Relaxed structures: Fm-3m PtSn2(111) on Fm-3m CeO2(111)

3 cells of PtSn2(111) on 4 of CeO2(111), with [11-2] along [10-1]; the film is strained by −3.0% and −3.0% in the plane and +4.3% along its normal. The learned potential PET-MAD placed the film on the substrate, for up to three pairs of terminations. DFT then relaxed up to 6 Å on each side of the interface, with the rest of the substrate held and the rest of the film rigid, and the same atoms of each slab alone.

The interface (24 Ce, 48 O, 12 Pt and 24 Sn atoms), relaxed in r2SCAN+rVV10:
108
Lattice="7.6681 0 0 -3.8341 6.6408 0 0 0 46.08" pbc="T T F"
O 0.004 0.002 6.516
O 3.838 0.002 6.516
O -1.913 3.322 6.516
O 1.921 3.322 6.516
Ce 1.919 1.106 7.271
Ce 5.753 1.106 7.271
Ce 0.002 4.427 7.271
Ce 3.836 4.427 7.271
O 0.002 2.215 8.07
O 3.836 2.215 8.07
O -1.915 5.535 8.07
O 1.919 5.535 8.07
O 1.918 1.107 9.591
O 5.752 1.107 9.591
O 0.001 4.428 9.591
O 3.835 4.428 9.591
Ce -0.002 2.216 10.387
Ce 3.832 2.216 10.387
Ce -1.919 5.536 10.387
Ce 1.915 5.536 10.387
O 0 0 11.161
O 3.834 0 11.161
O -1.917 3.32 11.161
O 1.917 3.32 11.161
O 0 2.214 12.724
O 3.834 2.214 12.724
O -1.917 5.534 12.724
O 1.917 5.534 12.724
Ce 0 0 13.506
Ce 3.834 0 13.506
Ce -1.917 3.32 13.506
Ce 1.917 3.32 13.506
O 1.917 1.107 14.289
O 5.751 1.107 14.289
O 0 4.427 14.289
O 3.834 4.427 14.289
O 0 0 15.854
O 3.834 0 15.854
O -1.917 3.32 15.854
O 1.917 3.32 15.854
Ce 1.917 1.107 16.637
Ce 5.751 1.107 16.637
Ce 0 4.427 16.637
Ce 3.834 4.427 16.637
O 0 2.214 17.419
O 3.834 2.214 17.419
O -1.917 5.534 17.419
O 1.917 5.534 17.419
O 1.917 1.106 19
O 5.75 1.093 19.007
O 0.012 4.433 19.006
O 3.823 4.435 19.007
Ce -0.009 2.221 19.753
Ce 3.845 2.217 19.753
Ce -1.919 5.522 19.754
Ce 1.917 5.534 19.763
O 0.012 0.013 20.614
O 3.817 0.002 20.613
O -1.917 3.32 20.56
O 1.921 3.304 20.613
O 3.916 2.236 22.162
O -0.062 2.272 22.166
O -1.939 5.45 22.166
O 1.917 5.533 22.173
Ce 1.899 3.285 22.85
Ce 0.039 0.002 22.851
Ce 3.812 0.033 22.85
Ce 5.75 3.319 22.916
O 1.918 1.107 23.487
O 5.868 1.112 23.96
O 3.775 4.309 23.96
O -0.066 4.532 23.964
Sn 6.807 1.11 25.916
Sn 3.324 3.504 25.923
Sn -0.53 5.326 25.922
Pt 1.93 1.1 26.842
Pt -1.91 3.312 27.096
Pt 1.921 5.528 27.132
Sn 4.405 1.097 27.964
Sn 0.682 3.245 27.96
Sn -3.153 5.59 27.96
Sn 1.918 1.089 29.808
Sn 5.753 3.309 29.839
Sn 1.92 5.519 29.857
Pt 4.469 1.095 30.871
Pt 0.641 3.3 30.871
Pt 4.479 5.521 30.88
Sn 7.029 1.09 31.858
Sn 3.195 3.303 31.858
Sn -0.639 5.517 31.858
Sn 4.473 1.089 33.706
Sn 0.639 3.303 33.706
Sn 4.473 5.517 33.706
Pt 7.031 1.09 34.727
Pt 3.197 3.304 34.727
Pt -0.638 5.517 34.727
Sn 1.919 1.089 35.73
Sn 5.753 3.303 35.73
Sn 1.918 5.517 35.73
Sn 7.034 1.088 37.61
Sn 3.2 3.302 37.61
Sn -0.635 5.516 37.61
Pt 1.921 1.089 38.476
Pt 5.755 3.303 38.476
Pt 1.921 5.516 38.476
Sn 4.479 1.087 39.629
Sn 0.645 3.3 39.629
Sn 4.479 5.514 39.629

The strained slab of Fm-3m PtSn2(111) alone (12 Pt and 24 Sn atoms), relaxed in r2SCAN+rVV10:
36
Lattice="7.6681 0 0 -3.8341 6.6408 0 0 0 26.88" pbc="T T F"
Sn -0.633 1.097 6.641
Sn 3.201 3.31 6.641
Sn -0.633 5.524 6.641
Pt 1.921 1.093 7.788
Pt 5.755 3.306 7.788
Pt 1.921 5.52 7.788
Sn 4.476 1.09 8.619
Sn 0.642 3.304 8.619
Sn 4.476 5.517 8.619
Sn 1.918 1.087 10.523
Sn 5.752 3.3 10.523
Sn 1.918 5.514 10.523
Pt 4.474 1.086 11.51
Pt 0.639 3.3 11.509
Pt 4.474 5.513 11.509
Sn 7.03 1.087 12.509
Sn 3.196 3.3 12.509
Sn -0.638 5.514 12.509
Sn 4.473 1.086 14.357
Sn 0.639 3.3 14.357
Sn 4.473 5.513 14.357
Pt 7.031 1.087 15.378
Pt 3.197 3.301 15.378
Pt -0.637 5.514 15.378
Sn 1.919 1.086 16.381
Sn 5.753 3.3 16.381
Sn 1.919 5.514 16.381
Sn 7.034 1.085 18.261
Sn 3.2 3.299 18.261
Sn -0.634 5.513 18.261
Pt 1.922 1.086 19.128
Pt 5.756 3.3 19.128
Pt 1.922 5.513 19.128
Sn 4.479 1.084 20.28
Sn 0.645 3.297 20.28
Sn 4.479 5.511 20.28
